Relaxed structures: Fm-3m Al(111) on I4/mcm Nb5Si3(101)

8 cells of Al(111) on 1 of Nb5Si3(101), with [21-3] along [1-1-1]; the film is strained by +2.9% and −0.2% in the plane and −0.9% along its normal. The learned potential PET-MAD placed the film on the substrate, for up to three pairs of terminations. DFT then relaxed up to 6 Å on each side of the interface, with the rest of the substrate held and the rest of the film rigid, and the same atoms of each slab alone.

The interface (Al48Nb30Si18), relaxed in r2SCAN+rVV10:
96
Lattice="7.5291 0 0 0.8473 7.4813 0 0 0 40.32" pbc="T T F"
Nb 7.042 3.269 7.446
Si 3.075 0.47 7.798
Nb 0.484 0.611 7.801
Si 4.605 4.094 7.818
Nb 6.01 6.303 7.997
Nb 2.199 2.934 8.222
Si 0.91 5.286 8.289
Nb 5.203 1.661 8.769
Nb 3.296 5.84 9.322
Si 7.585 2.21 9.826
Nb 6.199 4.481 10.052
Nb 8.014 7.146 10.098
Si 3.829 3.393 10.203
Nb 2.42 1.122 10.38
Si 5.365 6.985 10.589
Nb 1.428 4.196 10.957
Nb 5.363 1.825 11.675
Si 2.239 6.514 12.024
Nb 4.333 4.911 12.294
Si 2.966 2.649 12.424
Nb 7.154 6.389 12.424
Nb 0.569 1.534 12.564
Si 6.73 3.798 12.81
Nb 3.495 0.176 13.208
Nb 1.589 4.364 13.897
Si 5.883 0.742 14.294
Nb 4.515 3.006 14.54
Si 2.101 1.89 14.669
Nb 6.312 5.625 14.697
Nb 1.59 7.114 14.836
Si 3.696 5.501 15.072
Nb 7.238 2.702 15.495
Nb 3.667 0.352 16.13
Si 8.072 4.999 16.587
Nb 2.666 3.393 16.75
Si 1.252 1.156 16.941
Nb 5.445 4.846 16.989
Nb 6.393 0.026 17.052
Si 5.007 2.279 17.407
Nb 2.664 6.171 17.676
Nb 7.37 2.819 18.455
Si 5.082 6.793 18.655
Nb 2.79 1.51 19.074
Si 0.409 0.362 19.162
Si 1.996 4.051 19.257
Nb 4.576 4.145 19.323
Nb 7.397 5.629 19.357
Nb 5.543 1.136 20.054
Al 2.895 6.206 20.435
Al 0.922 1.93 21.157
Al 6.258 3.413 21.313
Al 5.519 5.979 21.404
Al 3.454 3.338 21.529
Al 8.007 7.142 21.638
Al 3.282 0.72 21.709
Al 1.007 4.609 21.704
Al 5.65 1.288 23.2
Al 1.019 0.36 23.743
Al 7.79 3.071 23.772
Al 5.149 4.061 23.776
Al 2.446 5.011 23.833
Al 3.037 2.214 23.901
Al 7.225 5.922 23.861
Al 4.536 6.817 23.879
Al 2.562 0.61 26.066
Al 7.373 1.545 26.066
Al 4.656 2.481 26.066
Al 1.938 3.416 26.066
Al 6.75 4.351 26.066
Al 4.032 5.286 26.066
Al 1.315 6.221 26.066
Al 6.126 7.156 26.066
Al 4.166 0.922 28.342
Al 1.448 1.857 28.342
Al 6.26 2.792 28.342
Al 3.542 3.727 28.342
Al 0.825 4.662 28.342
Al 5.636 5.598 28.342
Al 2.919 6.533 28.342
Al 7.73 7.468 28.342
Al 0.977 0.282 30.613
Al 5.788 1.217 30.613
Al 3.071 2.152 30.613
Al 0.353 3.088 30.613
Al 5.165 4.023 30.613
Al 2.447 4.958 30.613
Al 7.259 5.893 30.613
Al 4.541 6.828 30.613
Al 2.589 0.585 32.913
Al 7.401 1.521 32.913
Al 4.683 2.456 32.913
Al 1.966 3.391 32.913
Al 6.778 4.326 32.913
Al 4.06 5.261 32.913
Al 1.343 6.196 32.913
Al 6.154 7.132 32.913

The strained slab of Fm-3m Al(111) alone (Al48), relaxed in r2SCAN+rVV10:
48
Lattice="7.5291 0 0 0.8473 7.4813 0 0 0 25.6" pbc="T T F"
Al 4.194 0.91 7.129
Al 1.477 1.845 7.129
Al 6.288 2.78 7.129
Al 3.571 3.715 7.129
Al 0.853 4.65 7.129
Al 5.665 5.586 7.129
Al 2.947 6.521 7.129
Al 7.759 7.456 7.129
Al 1.004 0.267 9.394
Al 5.816 1.202 9.394
Al 3.099 2.137 9.394
Al 0.381 3.072 9.394
Al 5.193 4.007 9.394
Al 2.475 4.942 9.394
Al 7.287 5.878 9.394
Al 4.569 6.813 9.394
Al 2.605 0.585 11.661
Al 7.416 1.52 11.661
Al 4.699 2.455 11.661
Al 1.981 3.39 11.661
Al 6.793 4.325 11.661
Al 4.075 5.26 11.661
Al 1.358 6.196 11.661
Al 6.17 7.131 11.661
Al 4.209 0.896 13.938
Al 1.491 1.831 13.938
Al 6.303 2.767 13.938
Al 3.585 3.702 13.938
Al 0.868 4.637 13.938
Al 5.679 5.572 13.938
Al 2.962 6.507 13.938
Al 7.773 7.442 13.938
Al 1.02 0.257 16.209
Al 5.831 1.192 16.209
Al 3.114 2.127 16.209
Al 0.396 3.062 16.209
Al 5.208 3.997 16.209
Al 2.49 4.932 16.209
Al 7.302 5.868 16.209
Al 4.585 6.803 16.209
Al 2.632 0.56 18.509
Al 7.444 1.495 18.509
Al 4.727 2.43 18.509
Al 2.009 3.365 18.509
Al 6.821 4.301 18.509
Al 4.103 5.236 18.509
Al 1.386 6.171 18.509
Al 6.197 7.106 18.509

The interface (Al48Nb30Si18), relaxed in r2SCAN+rVV10:
96
Lattice="7.5291 0 0 0.8473 7.4813 0 0 0 40.32" pbc="T T F"
Si 3.021 0.531 7.358
Nb 0.445 0.446 7.459
Si 4.597 4.07 7.495
Nb 5.942 6.387 7.568
Nb 2.17 2.963 7.823
Si 0.831 5.264 7.908
Nb 5.222 1.606 8.33
Nb 3.248 5.876 8.882
Si 7.569 2.227 9.406
Nb 6.224 4.512 9.616
Nb 8.018 7.154 9.709
Si 3.833 3.407 9.76
Nb 2.429 1.15 9.959
Si 5.35 6.987 10.152
Nb 1.426 4.198 10.519
Nb 5.36 1.827 11.225
Si 2.248 6.514 11.608
Nb 4.342 4.911 11.856
Si 2.969 2.658 12.017
Nb 7.161 6.391 11.983
Nb 0.565 1.534 12.149
Si 6.73 3.798 12.377
Nb 3.495 0.176 12.775
Nb 1.589 4.364 13.463
Si 5.883 0.742 13.861
Nb 4.515 3.006 14.107
Si 2.118 1.892 14.247
Nb 6.306 5.633 14.247
Nb 1.589 7.117 14.387
Si 3.705 5.504 14.637
Nb 7.237 2.696 15.055
Nb 3.674 0.363 15.703
Si 8.038 4.999 16.147
Nb 2.654 3.41 16.32
Si 1.261 1.164 16.498
Nb 6.392 0.02 16.64
Nb 5.441 4.862 16.584
Si 5.016 2.326 16.952
Nb 2.626 6.17 17.177
Nb 7.414 2.889 17.977
Si 5.018 6.722 18.302
Nb 2.845 1.512 18.598
Si 0.439 0.428 18.712
Si 2.003 4.045 18.879
Nb 7.427 5.706 18.982
Nb 4.555 4.096 19.081
Nb 5.634 1.192 19.416
Nb 2.753 6.264 19.923
Al 1.054 2.131 20.618
Al 6.346 3.517 21.049
Al 5.441 6.43 20.953
Al 3.951 2 21.288
Al 7.108 0.018 21.395
Al 1.001 4.919 21.548
Al 3.682 4.547 21.749
Al 2.237 0.152 22.043
Al 5.744 1.94 23.688
Al 3.003 2.741 23.708
Al 7.851 3.733 23.814
Al 5.215 4.696 23.847
Al 7.285 6.503 23.774
Al 3.856 0.006 23.941
Al 0.798 1.019 23.924
Al 2.461 5.644 23.895
Al 5.327 0.327 26.099
Al 2.609 1.262 26.099
Al 7.421 2.197 26.099
Al 4.703 3.132 26.099
Al 1.986 4.067 26.099
Al 6.797 5.003 26.099
Al 4.08 5.938 26.099
Al 1.362 6.873 26.099
Al 6.931 0.638 28.375
Al 4.213 1.574 28.375
Al 1.496 2.509 28.375
Al 6.307 3.444 28.375
Al 3.59 4.379 28.375
Al 0.872 5.314 28.375
Al 5.684 6.25 28.375
Al 2.966 7.185 28.375
Al 1.024 0.934 30.646
Al 5.836 1.869 30.646
Al 3.118 2.804 30.646
Al 7.93 3.74 30.646
Al 5.212 4.675 30.646
Al 2.495 5.61 30.646
Al 7.306 6.545 30.646
Al 4.589 7.48 30.646
Al 5.354 0.302 32.946
Al 2.637 1.237 32.946
Al 7.449 2.172 32.946
Al 4.731 3.108 32.946
Al 2.014 4.043 32.946
Al 6.825 4.978 32.946
Al 4.108 5.913 32.946
Al 1.39 6.848 32.946

The interface (Al48Nb30Si18), relaxed in r2SCAN+rVV10:
96
Lattice="7.5291 0 0 0.8473 7.4813 0 0 0 40.32" pbc="T T F"
Nb 3.002 5.721 7.217
Nb 7.116 3.263 7.846
Si 3.096 0.523 8.014
Si 4.675 4.063 8.138
Nb 0.52 0.542 8.219
Nb 5.976 6.356 8.359
Nb 2.251 3.015 8.622
Si 0.878 5.337 8.728
Nb 5.196 1.666 9.177
Nb 3.3 5.847 9.807
Si 7.595 2.213 10.234
Nb 6.193 4.495 10.445
Si 3.832 3.39 10.624
Nb 8.018 7.154 10.556
Nb 2.443 1.135 10.777
Si 5.395 7.013 10.999
Nb 1.416 4.196 11.388
Nb 5.37 1.837 12.095
Si 2.247 6.519 12.459
Nb 4.343 4.905 12.705
Si 2.966 2.649 12.845
Nb 7.154 6.389 12.845
Nb 0.569 1.534 12.985
Si 6.73 3.798 13.231
Nb 3.495 0.176 13.629
Nb 1.589 4.364 14.317
Si 5.883 0.742 14.715
Nb 4.52 2.999 14.962
Si 2.108 1.874 15.092
Nb 6.322 5.627 15.13
Nb 1.583 7.101 15.245
Si 3.698 5.498 15.5
Nb 7.249 2.7 15.917
Nb 3.676 0.337 16.58
Si 8.091 4.997 16.993
Nb 2.666 3.381 17.171
Si 1.258 1.129 17.361
Nb 5.438 4.856 17.416
Nb 6.4 0.01 17.475
Si 5.033 2.285 17.742
Nb 2.682 6.159 18.132
Nb 7.37 2.812 18.819
Si 5.071 6.816 19.16
Nb 2.731 1.489 19.482
Si 0.333 0.362 19.616
Si 1.971 4.082 19.633
Nb 4.557 4.081 19.71
Nb 7.379 5.619 19.717
Al 2.855 6.226 21.006
Al 6.086 2.599 21.552
Al 4.037 0.643 21.729
Al 1.197 1.603 21.765
Al 3.299 3.346 21.876
Al 0.688 4.408 21.942
Al 5.516 5.409 21.85
Al 7.563 7.248 21.886
Al 0.816 0.033 24.003
Al 5.589 1.02 24.026
Al 7.681 2.847 24.036
Al 5.017 3.778 24.044
Al 2.306 4.75 24.032
Al 4.348 6.603 23.991
Al 2.891 1.891 24.081
Al 7.071 5.667 24.126
Al 2.406 0.354 26.306
Al 7.217 1.289 26.306
Al 4.5 2.224 26.306
Al 1.782 3.159 26.306
Al 6.594 4.094 26.306
Al 3.876 5.029 26.306
Al 1.159 5.965 26.306
Al 5.971 6.9 26.306
Al 4.01 0.665 28.582
Al 1.292 1.601 28.582
Al 6.104 2.536 28.582
Al 3.386 3.471 28.582
Al 0.669 4.406 28.582
Al 5.48 5.341 28.582
Al 2.763 6.276 28.582
Al 7.574 7.212 28.582
Al 0.821 0.026 30.853
Al 5.632 0.961 30.853
Al 2.915 1.896 30.853
Al 7.726 2.831 30.853
Al 5.009 3.766 30.853
Al 2.291 4.702 30.853
Al 7.103 5.637 30.853
Al 4.386 6.572 30.853
Al 2.433 0.329 33.153
Al 7.245 1.264 33.153
Al 4.528 2.199 33.153
Al 1.81 3.134 33.153
Al 6.622 4.07 33.153
Al 3.904 5.005 33.153
Al 1.187 5.94 33.153
Al 5.998 6.875 33.153
